Relaxed surfaces of KP3Zr4Ni2Te2 (R-3m)

Miller indices refer to the conventional cell with roughly a = 3.9 Å, c = 56.9 Å. A slab's termination, or an adsorbate's site, needn't be the most stable one. Unless it was free, the lattice is the bulk crystal's, which may come from another functional.

A (0001) slab (2 K, 4 Ni, 6 P, 4 Te and 8 Zr atoms), relaxed in r2SCAN:
24
Lattice="3.8509 0 0 0 6.6699 0 0 0 34.2407" pbc="T T F"
K 0 0.014 7.995
Te 1.925 1.147 10.392
Te 0 4.409 10.359
Zr 1.925 5.547 12.239
Zr 0 2.233 12.266
P 1.925 3.337 13.904
P 0 6.667 13.891
Ni 0 4.448 14.049
Ni 1.925 1.109 14.051
Zr 1.925 5.557 15.749
Zr 0 2.225 15.75
P 1.925 1.112 17.12
P 0 4.447 17.12
Zr 1.925 3.337 18.492
Zr 0 6.669 18.491
Ni 1.925 1.114 20.19
Ni 0 4.445 20.191
P 0 2.226 20.349
P 1.925 5.556 20.336
Zr 1.925 3.346 22.001
Zr 0 6.66 21.975
Te 1.925 1.076 23.849
Te 0 4.484 23.882
K 0 2.209 26.246

A (10-14) slab (4 K, 8 Ni, 12 P, 8 Te and 16 Zr atoms), relaxed in r2SCAN with the first 18 atoms held:
48
Lattice="3.8509 0 0 0 19.2027 0 0 0 28.4155" pbc="T T F"
Ni 1.925 3.764 11.873
Zr 0 5.755 12.542
P 1.925 0.772 12.586
K 1.925 10.374 12.586
Zr 0 14.993 12.629
Zr 0 2.368 13.348
Ni 1.925 16.983 13.298
P 1.925 4.42 14.003
Te 1.925 13.416 14.147
Te 0 8.104 14.269
P 0 17.099 14.413
Ni 0 4.537 15.118
Zr 1.925 19.151 15.067
P 0 1.544 15.83
Zr 1.925 6.527 15.787
K 0 11.146 15.83
Zr 1.925 15.765 15.873
Ni 0 17.755 16.542
Te 0 4.835 7.199
P 0 15.823 8.048
K 0 8.179 8.241
Ni 0 2.741 8.718
Zr 1.925 17.684 8.796
P 0 0.345 9.017
Zr 1.925 4.762 9.354
Zr 1.925 14.5 9.411
Zr 1.925 1.617 10.206
Ni 0 16.302 10.204
Te 0 12.592 10.524
P 0 3.601 10.827
Te 1.925 7.299 10.834
P 1.925 16.428 11.224
Zr 0 18.461 11.728
Zr 1.925 3.059 16.688
P 0 5.092 17.192
Te 0 14.221 17.582
P 1.925 17.918 17.589
Te 1.925 8.928 17.891
Zr 0 0.699 18.209
Ni 1.925 5.217 18.211
Zr 0 7.019 19.004
Zr 0 16.758 19.062
P 1.925 1.972 19.399
Zr 0 3.836 19.62
Ni 1.925 18.778 19.698
K 1.925 13.34 20.175
P 1.925 5.696 20.367
Te 1.925 16.685 21.216

A (01-18) slab (4 K, 8 Ni, 12 P, 8 Te and 16 Zr atoms), relaxed in r2SCAN with the first 20 atoms held:
48
Lattice="3.8509 0 0 0 20.6896 0 0 0 27.7835" pbc="T T F"
P 1.925 11.57 12.006
Te 1.925 1.787 12.273
Zr 0 9.615 12.306
K 0 4.611 12.386
P 0 14.956 12.386
Te 1.925 7.434 12.499
Zr 0 20.297 12.466
P 1.925 18.341 12.767
Ni 0 17.733 13.708
Zr 0 12.758 13.802
Zr 1.925 15.72 13.981
Ni 1.925 10.745 14.075
P 0 10.136 15.017
Te 0 0.354 15.284
Zr 1.925 8.181 15.317
K 1.925 3.177 15.397
P 1.925 13.522 15.397
Te 0 6.001 15.51
Zr 1.925 18.863 15.478
P 0 16.908 15.778
Zr 0 15.467 8.198
Ni 1.925 13.679 8.266
Te 0 3.032 8.769
K 1.925 6.035 8.812
P 0 12.902 8.963
Te 0 8.929 9.287
P 1.925 16.846 9.32
Zr 1.925 11.095 9.471
Zr 1.925 1.021 9.61
P 0 19.943 9.861
Ni 1.925 19.006 10.492
Zr 1.925 14.323 10.717
Zr 0 17.158 11.057
Ni 0 12.297 11.158
Ni 1.925 16.18 16.626
Zr 1.925 11.319 16.727
Zr 0 14.155 17.066
Ni 0 9.472 17.292
P 1.925 8.535 17.922
Zr 0 6.767 18.174
Zr 0 17.383 18.312
P 0 11.632 18.464
Te 1.925 19.549 18.496
P 1.925 15.576 18.82
K 0 1.754 18.971
Te 1.925 4.756 19.015
Ni 0 14.798 19.517
Zr 1.925 13.01 19.586

A (10-11) slab (4 K, 8 Ni, 12 P, 8 Te and 16 Zr atoms), relaxed in r2SCAN with the first 21 atoms held:
48
Lattice="3.8509 0 0 -1.9254 18.7138 0 0 0 29.6033" pbc="T T F"
Zr 1.925 17.473 12.109
Zr 1.925 13.997 12.316
Te 1.925 6.929 12.737
Ni 1.925 3.268 12.954
P 1.925 0.198 13.137
Ni 0 15.842 13.32
Te 0 12.181 13.538
Zr 0 5.113 13.958
Zr 0 1.637 14.165
P 1.925 15.763 14.438
K 1.925 9.654 14.802
P 1.925 3.545 15.165
Zr 0 17.671 15.438
Zr 0 14.196 15.645
Te 0 7.127 16.066
Ni 0 3.466 16.283
P 0 0.396 16.466
Ni 1.925 16.04 16.649
Te 1.925 12.379 16.867
Zr 1.925 5.311 17.287
Zr 1.925 1.836 17.494
K 1.925 7.867 7.937
P 1.925 15.611 7.952
Te 0 5.181 8.581
Zr 0 14.058 9.028
Zr 0 17.295 9.03
P 0 0.376 9.581
Ni 0 2.821 9.701
Te 1.925 11.921 9.656
Ni 1.925 15.657 10.159
Zr 1.925 4.77 10.726
Zr 1.925 1.453 10.947
P 0 15.626 11.177
K 0 9.623 11.329
P 0 3.307 11.892
P 0 16.002 17.703
P 0 3.674 18.425
Zr 1.925 17.857 18.655
Zr 1.925 14.527 18.893
K 0 10.307 19.147
Ni 1.925 3.605 19.451
Te 1.925 7.289 19.698
Ni 0 16.468 19.908
P 1.925 0.222 20.013
Zr 0 2.003 20.588
Zr 0 5.251 20.555
Te 0 14.12 20.987
P 1.925 3.705 21.652

A (10-11) slab (6 K, 12 Ni, 18 P, 12 Te and 24 Zr atoms), relaxed in r2SCAN with the first 21 atoms held:
72
Lattice="3.8509 0 0 -1.9254 18.7138 0 0 0 36.2614" pbc="T T F"
Zr 0 17.671 15.438
Zr 0 14.196 15.645
Te 0 7.127 16.066
Ni 0 3.466 16.283
P 0 0.396 16.466
Ni 1.925 16.04 16.649
Te 1.925 12.379 16.867
Zr 1.925 5.311 17.287
Zr 1.925 1.836 17.494
P 0 15.961 17.767
K 0 9.852 18.131
P 0 3.743 18.494
Zr 1.925 17.869 18.767
Zr 1.925 14.394 18.974
Te 1.925 7.325 19.395
Ni 1.925 3.665 19.613
P 1.925 0.594 19.795
Ni 0 16.238 19.978
Te 0 12.578 20.196
Zr 0 5.509 20.616
Zr 0 2.034 20.823
P 1.925 15.733 7.946
K 1.925 7.749 8.06
Te 0 5.051 8.496
Zr 0 14.159 8.987
Zr 0 17.381 9.054
P 0 0.441 9.64
Te 1.925 12.02 9.571
Ni 0 2.801 9.744
Ni 1.925 15.714 10.159
Zr 1.925 4.713 10.663
Zr 1.925 1.471 11.062
K 0 9.755 11.192
P 0 15.67 11.187
P 0 3.328 11.94
Zr 1.925 17.565 12.07
Zr 1.925 13.976 12.232
Te 1.925 7.042 12.394
Ni 1.925 3.41 13.034
P 1.925 0.164 13.225
Ni 0 15.797 13.348
Te 0 12.161 13.446
Zr 0 5.216 13.887
Zr 0 1.651 14.164
P 1.925 15.751 14.428
K 1.925 9.61 14.709
P 1.925 3.591 15.195
P 1.925 16.12 21.061
K 1.925 10.083 21.722
P 1.925 3.949 21.827
Zr 0 18.055 22.088
Zr 0 14.512 22.351
Ni 0 3.86 22.909
Te 0 7.531 22.851
P 0 0.815 23.035
Ni 1.925 16.331 23.219
Te 1.925 12.721 23.83
Zr 1.925 5.711 24.01
Zr 1.925 2.111 24.193
P 0 16.374 24.318
P 0 4.016 25.068
Zr 1.925 18.234 25.209
Zr 1.925 14.978 25.628
K 0 10.617 26.004
Ni 1.925 3.949 26.1
Te 1.925 7.618 26.46
Ni 0 16.889 26.531
P 1.925 0.548 26.625
Zr 0 2.314 27.221
Zr 0 5.552 27.248
Te 0 14.622 27.729
P 1.925 3.987 28.307

A (20-25) slab (7 K, 14 Ni, 21 P, 14 Te and 28 Zr atoms), relaxed in r2SCAN with the first 35 atoms held:
84
Lattice="3.8509 0 0 -1.9254 37.7727 0 0 0 28.9062" pbc="T T F"
Te 1.925 11.972 12.147
Zr 0 20.165 12.052
Ni 0 3.042 12.351
Zr 0 32.805 12.419
P 0 15.619 12.728
P 0 0 12.804
P 1.925 22.154 12.88
Zr 1.925 4.968 13.189
Ni 1.925 34.73 13.256
Te 0 25.801 13.461
K 0 9.566 13.628
Zr 1.925 17.607 13.556
Zr 1.925 1.524 13.701
Te 1.925 31.104 13.796
Ni 0 22.174 14.001
Zr 1.925 14.164 14.068
P 0 34.751 14.377
P 0 3.513 14.529
P 0 19.132 14.453
Zr 1.925 24.099 14.838
Ni 0 16.089 14.906
Te 1.925 7.16 15.11
Zr 1.925 36.739 15.205
K 0 28.698 15.278
Te 0 12.463 15.445
Zr 1.925 20.656 15.35
Ni 1.925 3.533 15.65
Zr 1.925 33.296 15.718
P 1.925 16.11 16.027
P 1.925 0.491 16.102
P 0 22.645 16.178
Zr 0 5.458 16.487
Ni 0 35.221 16.555
Te 1.925 26.291 16.76
Zr 0 18.098 16.855
Te 1.925 4.459 7.763
P 0 34.015 7.925
K 0 26.344 8.577
Zr 1.925 35.792 8.833
Ni 1.925 2.268 9.12
K 1.925 7.654 9.053
Zr 1.925 32.57 9.143
P 0 37.631 9.215
Te 1.925 23.722 9.449
P 1.925 15.241 9.576
Zr 0 4.227 9.912
Te 0 30.494 9.951
Ni 0 34.258 10.122
Zr 0 17.077 10.445
Zr 0 1.033 10.504
Ni 1.925 21.444 10.75
P 1.925 18.944 10.829
Zr 0 13.834 10.881
P 1.925 34.337 11.14
P 1.925 2.963 11.292
Te 0 6.64 11.598
Zr 0 23.488 11.619
Ni 1.925 15.647 11.742
K 1.925 28.353 11.82
Zr 0 36.325 11.813
Zr 0 1.926 17.087
Ni 1.925 22.631 17.164
Zr 0 14.767 17.311
Te 0 31.615 17.304
P 1.925 35.299 17.612
P 1.925 3.912 17.765
K 1.925 10.557 17.86
Zr 0 24.432 18.025
P 1.925 19.336 18.058
Ni 1.925 16.817 18.163
Zr 0 37.225 18.401
Zr 0 21.189 18.461
Te 0 7.636 18.71
Ni 0 3.947 18.792
Zr 0 34.03 18.987
P 1.925 23.025 19.331
Te 1.925 14.561 19.435
P 0 0.62 19.694
Zr 1.925 5.683 19.743
Ni 1.925 35.985 19.786
K 1.925 30.602 19.858
Zr 1.925 2.458 20.082
P 0 4.244 20.978
Te 1.925 33.793 21.136

A (1 2 -3 11) slab (9 K, 18 Ni, 27 P, 18 Te and 36 Zr atoms), relaxed in r2SCAN with the first 42 atoms held:
108
Lattice="10.1884 0 0 -3.6387 19.244 0 0 0 27.7068" pbc="T T F"
P 0 15.308 11.847
Zr 9.461 0.981 12.197
Te 7.277 2.912 12.242
P -2.183 18.536 12.212
Ni 6.55 12.02 12.331
Zr 4.366 13.771 12.332
K 5.094 5.535 12.458
Zr 2.183 16.543 12.585
Ni 0 18.294 12.585
Te 2.911 8.158 12.674
Zr 0.728 10.089 12.719
P -1.455 11.778 12.704
P 6.55 15.006 13.07
Zr 5.822 0.678 13.421
P 4.366 18.233 13.436
Te 3.639 2.61 13.466
Ni 2.911 11.717 13.555
Zr 0.728 13.468 13.555
K 1.455 5.232 13.682
Zr -1.455 16.24 13.808
Ni 6.55 17.991 13.809
Te -0.728 7.855 13.898
Zr 7.277 9.786 13.943
P 5.094 11.476 13.928
P 2.911 14.703 14.294
Zr 2.183 0.376 14.644
Te 0 2.307 14.689
P 0.728 17.93 14.659
Ni -0.728 11.415 14.779
Zr 7.277 13.166 14.779
K 8.005 4.93 14.906
Zr 5.094 15.938 15.032
Ni 2.911 17.689 15.032
Te 5.822 7.552 15.122
Zr 3.639 9.484 15.167
P 1.455 11.173 15.152
P -0.728 14.4 15.517
Zr 8.733 0.073 15.868
Te 6.55 2.004 15.913
P -2.911 17.628 15.883
Ni 5.822 11.112 16.002
Zr 3.639 12.863 16.003
Te 7.5 10.925 7.006
K 6.692 7.783 7.863
P 3.063 13.2 7.993
Zr 4.967 11.479 8.088
Te 3.58 9.112 8.685
Ni 7.359 12.799 8.72
Zr 5.142 14.642 9.025
Te 4.493 3.057 9.109
Zr 1.504 11.242 9.146
K 2.377 5.89 9.244
P -0.607 12.836 9.154
P -2.937 16.222 9.298
P 8.707 0.081 9.868
Te 0.021 8.827 9.932
Zr 1.602 14.289 10
Zr 6.552 1.347 10.057
Ni 3.666 12.62 10.079
Ni -3.047 18.602 10.117
Zr 8.115 10.79 10.258
P 5.859 12.456 10.336
Zr -0.815 17.221 10.388
P 3.598 15.912 10.57
Te 0.766 3.132 10.667
Zr 2.95 1.317 10.999
K 8.849 5.839 10.97
Zr -2.202 14.169 11.007
P 1.399 18.775 10.985
Ni 0.011 12.35 11.224
Te 6.586 8.463 11.284
Ni 3.601 18.317 11.282
Zr 4.377 10.368 11.445
Zr 5.836 16.868 11.454
P 2.178 12.101 11.564
Ni -0.736 17.365 16.208
K 4.228 4.601 16.3
Zr 0.055 9.186 16.334
P 8.025 10.904 16.303
Zr 1.486 15.581 16.396
Te 2.196 7.32 16.711
P 5.771 14.075 16.752
P 3.592 17.31 17.032
Zr 1.395 18.987 17.088
Zr -0.185 12.554 17.232
Ni 2.227 11.15 17.264
Zr -2.243 15.311 17.332
Te 2.867 1.67 17.379
Zr 6.519 9.061 17.413
Ni 5.794 17.032 17.362
P 4.416 10.557 17.625
P 2.19 13.347 18.112
Ni -1.322 10.262 18.24
Zr 6.782 12.222 18.19
Zr -2.284 18.536 18.25
K 0.598 4.682 18.252
P -0.114 16.988 18.303
Zr 4.134 15.16 18.443
Te 9.5 1.429 18.624
Te -1.447 7.724 18.633
Ni 2.12 16.916 18.792
K 6.469 2.871 19.3
P -1.529 13.638 19.331
Zr 4.435 18.312 19.262
Zr 0.744 14.852 19.511
P 6.37 16.673 19.526
Ni -1.702 16.017 19.621
Te 1.89 19.074 20.192

A (01-15) slab (4 K, 8 Ni, 12 P, 8 Te and 16 Zr atoms), relaxed in r2SCAN with the first 22 atoms held:
48
Lattice="3.8509 0 0 1.9254 19.4901 0 0 0 29.6566" pbc="T T F"
P 3.851 0.551 12.287
P 3.851 16.637 12.434
P 1.925 13.233 12.581
Zr 3.851 11.348 13.18
Ni 1.925 0.095 13.311
Te 1.925 9.223 13.708
Zr 1.925 17.638 13.892
K 3.851 6.416 14.032
Zr 3.851 14.684 14.173
Te 1.925 3.609 14.357
Ni 1.925 12.738 14.754
Zr 3.851 1.485 14.885
P 3.851 19.09 15.484
P 1.925 15.686 15.631
P 3.851 12.282 15.778
Zr 1.925 10.396 16.377
Ni 1.925 18.634 16.508
Te 3.851 8.272 16.904
Zr 3.851 16.687 17.089
K 1.925 5.465 17.229
Zr 1.925 13.733 17.369
Te 3.851 2.658 17.554
Zr 3.851 16.589 8.23
Ni 1.925 14.783 8.559
P 1.925 18.188 9.087
P 3.851 14.101 9.349
Te 3.851 3.69 10.036
Ni 3.851 0.927 10.115
K 1.925 7.123 10.089
Zr 1.925 12.376 10.149
Te 3.851 10.185 10.3
Zr 3.851 18.613 10.813
Zr 1.925 15.789 10.854
Ni 3.851 13.846 11.615
Zr 1.925 2.347 11.716
Zr 1.925 0.566 18.127
Ni 3.851 11.967 18.123
P 1.925 18.126 18.593
P 1.925 11.158 18.901
P 3.851 14.423 18.93
Zr 3.851 9.442 19.42
Ni 3.851 17.693 19.53
Zr 1.925 15.849 20.093
Te 1.925 7.566 20.535
Te 1.925 1.598 21.041
K 3.851 4.539 20.963
Zr 1.925 18.886 21.125
P 3.851 17.08 21.655

A (10-17) slab (4 K, 8 Ni, 12 P, 8 Te and 16 Zr atoms), relaxed in r2SCAN with the first 23 atoms held:
48
Lattice="3.8509 0 0 -1.9254 20.2367 0 0 0 29.9809" pbc="T T F"
Ni 1.925 4.122 12.268
Zr 0 6.193 12.61
P 0 17.691 12.637
Te 1.925 14.013 12.965
Zr 1.925 19.822 12.954
P 1.925 1.282 13.451
Zr 0 2.98 13.948
Te 0 8.789 13.937
P 1.925 5.11 14.265
Zr 1.925 16.608 14.293
Ni 0 18.68 14.634
K 0 12.042 14.99
Ni 0 5.404 15.347
Zr 1.925 7.476 15.688
P 1.925 18.973 15.716
Zr 1.925 0.867 16.033
Te 0 15.295 16.044
P 0 2.565 16.53
Zr 1.925 4.262 17.027
Te 1.925 10.071 17.016
P 0 6.393 17.344
Zr 0 17.89 17.371
Ni 1.925 19.962 17.712
Te 0 4.207 7.453
K 0 7.531 7.805
Ni 0 2.481 9.338
Zr 1.925 4.58 9.594
P 1.925 16.55 9.666
P 0 0.193 10.043
Zr 0 18.55 10.079
Te 1.925 7.377 10.578
Zr 1.925 1.667 10.98
P 0 3.752 11.259
Zr 0 15.514 11.26
K 1.925 10.561 11.734
Ni 1.925 17.458 11.675
Ni 1.925 6.639 18.304
K 1.925 13.605 18.359
P 1.925 0.084 18.735
Zr 0 8.572 18.722
Zr 0 2.181 19.004
Te 1.925 16.775 19.356
P 1.925 3.673 19.909
Zr 0 5.538 19.905
P 1.925 7.54 20.314
Zr 1.925 19.442 20.439
Ni 1.925 1.379 20.621
Te 0 19.949 22.509

A (1 2 -3 14) slab (9 K, 18 Ni, 27 P, 18 Te and 36 Zr atoms), relaxed in r2SCAN with the first 44 atoms held:
108
Lattice="10.1884 0 0 0 19.585 0 0 0 27.0259" pbc="T T F"
Te 5.822 6.339 11.488
Zr 7.277 11.963 11.497
Zr 3.639 8.264 11.653
P 1.455 9.951 11.744
P 0.728 16.726 11.675
Zr 8.733 18.413 11.766
Te 6.55 0.752 11.931
Zr 5.094 14.714 11.922
Ni 2.911 16.461 12.032
K 4.366 3.357 12.311
P 9.461 13.149 12.311
Ni 5.822 9.837 12.589
Te 2.183 5.961 12.69
Zr 3.639 11.584 12.699
Zr 0 7.885 12.856
P 8.005 9.572 12.946
P 7.277 16.347 12.877
Zr 5.094 18.034 12.968
Te 2.911 0.374 13.133
Zr 1.455 14.335 13.125
Ni 9.461 16.083 13.234
K 0.728 2.978 13.513
P 5.822 12.77 13.513
Ni 2.183 9.458 13.791
Te 8.733 5.582 13.892
Zr 0 11.206 13.901
Zr 6.55 7.507 14.058
P 4.366 9.194 14.149
P 3.639 15.969 14.08
Zr 1.455 17.656 14.17
Zr 8.005 13.956 14.327
Te 9.461 19.58 14.336
Ni 5.822 15.704 14.437
K 7.277 2.599 14.715
P 2.183 12.392 14.715
Ni 8.733 9.08 14.994
Te 5.094 5.204 15.095
Zr 6.55 10.827 15.104
Zr 2.911 7.128 15.26
P 0 15.59 15.282
P 0.728 8.815 15.351
Zr 8.005 17.277 15.373
Zr 4.366 13.578 15.529
Te 5.822 19.202 15.538
Te 6.856 8.703 7.391
K 5.839 5.597 8.067
Ni 0.259 11.749 8.128
P 2.381 11.113 8.173
Zr 4.317 9.457 8.339
Zr 8.013 12.911 8.331
P 0.116 14.101 8.528
Te 3.888 1.139 8.8
Te 2.87 7.064 8.816
Ni 6.63 10.79 8.915
K 1.618 3.801 8.953
Zr 0.843 9.16 9.33
P 8.855 10.711 9.383
Zr 4.596 12.548 9.366
P 8.007 17.581 9.356
Zr 1.979 15.509 9.737
Zr 5.846 18.867 9.659
Ni 0.022 17.663 9.76
P 6.569 14.237 9.875
Te 0.047 0.757 10.005
Te 9.51 6.726 10.065
Ni 2.94 10.599 10.305
P 4.34 16.968 10.435
Zr 7.347 8.634 10.475
Zr 0.792 12.339 10.455
P 5.15 10.332 10.625
Zr 8.956 15.159 10.623
Zr 2.397 18.786 10.573
Ni 6.569 16.514 10.733
K 8.155 3.658 10.845
P 2.953 13.551 11.094
Ni 9.479 10.199 11.433
Ni 2.164 15.342 15.593
P 8.691 11.99 15.932
K 3.489 2.298 16.181
Ni 5.075 9.027 16.293
Zr 2.688 10.382 16.403
P 6.494 15.209 16.401
Zr 9.247 6.755 16.453
P 7.304 8.573 16.59
Zr 0.663 13.202 16.571
Zr 4.297 16.906 16.55
Ni 8.704 14.942 16.721
Te 1.408 5.199 17.021
Te 2.134 18.815 16.961
P 5.074 11.304 17.151
Ni 1.433 7.878 17.266
Zr 9.665 10.032 17.289
Zr 5.798 6.674 17.367
P 2.789 14.829 17.642
P 3.637 7.96 17.67
Zr 7.048 12.993 17.66
Zr 0.612 16.381 17.696
K 10.025 2.155 18.073
Ni 5.014 14.751 18.111
Te 7.756 4.817 18.226
Te 8.774 18.477 18.209
P 1.339 11.44 18.498
Zr 3.631 12.63 18.695
Zr 7.327 16.084 18.687
Ni 1.197 13.792 18.898
P 9.262 14.428 18.853
K 5.805 0.359 18.958
Te 4.788 16.838 19.635

A (0 2 -2 13) slab (7 K, 14 Ni, 21 P, 14 Te and 28 Zr atoms), relaxed in r2SCAN with the first 36 atoms held:
84
Lattice="3.8509 0 0 1.9254 40.059 0 0 0 28.1045" pbc="T T F"
K 3.851 23.728 11.793
Te 1.925 20.904 11.893
Ni 3.851 36.912 12.125
Zr 3.851 18.744 12.249
P 1.925 10.008 12.446
Zr 1.925 34.926 12.549
P 3.851 13.412 12.571
Zr 3.851 31.958 12.593
P 1.925 16.817 12.696
Zr 3.851 8.08 12.892
Ni 1.925 29.972 13.016
Te 1.925 5.921 13.249
K 3.851 3.097 13.348
Te 1.925 0.273 13.448
Ni 3.851 16.281 13.68
Zr 1.925 38.172 13.804
P 3.851 29.436 14.001
Zr 3.851 11.327 14.148
Zr 1.925 14.295 14.104
P 1.925 32.84 14.126
P 3.851 36.245 14.251
Zr 1.925 27.508 14.447
Ni 1.925 9.341 14.571
Te 3.851 25.349 14.804
K 1.925 22.525 14.903
Te 3.851 19.701 15.003
Ni 1.925 35.709 15.235
Zr 1.925 17.541 15.36
P 3.851 8.805 15.556
P 1.925 12.209 15.681
Zr 1.925 30.755 15.703
Zr 3.851 33.722 15.659
P 3.851 15.614 15.806
Zr 1.925 6.877 16.002
Ni 3.851 28.769 16.127
Te 3.851 4.718 16.359
P 3.851 31.946 8.005
K 1.925 24.975 8.149
Zr 3.851 13.63 8.341
Te 3.851 21.906 8.323
Te 3.851 27.907 8.26
Zr 1.925 30.105 8.374
Ni 1.925 11.855 8.551
P 3.851 11.133 9.308
Zr 1.925 19.955 9.291
P 1.925 15.086 9.365
K 1.925 4.269 9.692
P 3.851 18.209 9.679
Zr 1.925 33.028 9.665
Te 3.851 1.279 9.873
Te 3.851 7.197 9.923
Zr 1.925 9.372 9.949
Ni 3.851 31.125 10.067
Ni 1.925 17.317 10.378
Zr 3.851 39.391 10.848
Zr 1.925 12.671 10.945
P 1.925 30.632 10.973
P 3.851 34.296 10.966
Zr 3.851 15.511 11.076
Zr 3.851 28.668 11.268
P 1.925 37.635 11.251
Ni 3.851 10.711 11.551
Te 1.925 26.507 11.581
Ni 1.925 14.946 16.705
Zr 3.851 37.008 16.753
Te 1.925 39.18 16.753
P 1.925 28.053 17.004
K 1.925 1.97 17.124
Zr 1.925 10.144 17.153
Zr 3.851 12.968 17.322
P 3.851 31.392 17.315
Zr 3.851 26.296 17.411
P 1.925 35.254 17.431
Ni 3.851 8.505 17.699
Ni 3.851 34.535 18.12
Zr 3.851 16.269 18.295
Te 1.925 18.443 18.321
Te 1.925 24.351 18.388
Zr 1.925 32.763 18.362
K 3.851 21.362 18.565
P 3.851 10.501 18.916
P 1.925 14.493 18.938
Ni 3.851 13.79 19.711
Zr 1.925 11.981 19.907
